Relaxed structures: In0.1875Al0.625Ga0.1875As/Al0.6875Ga0.3125As on GaAs(001)

Each layer is strained to the substrate's lattice, and an alloy is one quasirandom cell.

A superlattice of the two layers (Al33As48Ga10In5), relaxed in r2SCAN:
96
Lattice="7.9917 0 0 0 7.9917 0 0 0 34.491" pbc="T T T"
Al 3.997 3.998 0.746
In 0.001 3.996 0.778
In 0.001 7.991 0.787
Al 3.996 7.99 0.786
As 2.096 0.001 2.319
As 5.898 0.004 2.317
As 2.116 3.995 2.279
As 5.879 3.992 2.279
Al 2.047 2.016 3.705
Al 5.949 2.015 3.709
Al 2.042 5.976 3.698
Ga 5.943 5.977 3.706
As 0.002 2.092 5.046
As 0 5.906 5.047
As 3.998 1.997 5.181
As 3.987 5.994 5.18
In 0.001 0.003 6.589
Al 3.995 3.997 6.582
Ga 7.989 3.999 6.577
Al 3.997 7.991 6.589
As 2.013 3.997 8.009
As 5.977 3.992 8.01
As 2.111 0.002 8.103
As 5.885 0.006 8.101
Al 2.049 2.02 9.467
Al 5.947 2.019 9.474
Al 2.045 5.974 9.462
Ga 5.943 5.975 9.464
As 0.003 2.003 10.766
As 0.001 5.99 10.768
As 3.998 2.019 10.977
As 3.989 5.974 10.974
In 7.989 0 12.394
Al 3.997 3.999 12.425
In 7.989 3.997 12.406
Al 3.996 7.99 12.395
As 2.096 0 13.922
As 5.895 0.003 13.924
As 2.092 3.997 13.939
As 5.9 3.992 13.941
Al 2.026 1.993 15.335
Al 5.966 1.992 15.341
Al 2.02 5.999 15.331
Ga 5.958 5.998 15.341
As 0.001 1.993 16.72
As 7.99 5.999 16.722
As 3.995 2 16.785
As 3.985 5.99 16.788
Al 7.989 3.995 18.144
Ga 3.996 0 18.189
Al 7.99 0 18.151
Al 3.996 3.993 18.196
As 6.005 0 19.591
As 1.983 3.997 19.586
As 6.007 3.995 19.587
As 1.984 7.991 19.59
Al 1.992 2.001 21.004
Al 5.998 2 21.005
Al 1.993 5.991 21.005
Al 5.998 5.99 21.003
As 0 1.996 22.425
As 3.995 1.995 22.416
As 3.997 5.995 22.415
As 7.99 5.995 22.423
Al 0.002 3.997 23.833
Ga 3.996 3.997 23.839
Al 0.001 7.99 23.838
Al 3.995 7.989 23.839
As 1.996 0.001 25.249
As 5.996 -0.001 25.248
As 6 3.996 25.25
As 1.994 3.992 25.252
Al 1.994 1.995 26.666
Ga 5.997 1.997 26.668
Ga 1.995 5.993 26.665
Ga 5.997 5.995 26.667
As 0.003 2 28.095
As 3.994 2.001 28.068
As 0 5.991 28.097
As 3.997 5.989 28.07
Al -0.001 0.001 29.509
Ga 3.998 -0.001 29.472
Al 0 3.994 29.518
Al 3.999 3.994 29.481
As 2.019 0 30.909
As 2.023 3.995 30.914
As 5.972 3.997 30.917
As 5.975 7.99 30.91
Al 2.043 1.994 32.328
Al 5.954 1.994 32.328
Al 2.042 5.997 32.327
Al 5.953 5.997 32.329
As 0.002 1.994 33.638
As 0.003 5.998 33.638
As 3.999 1.988 33.822
As 3.997 6.004 33.82
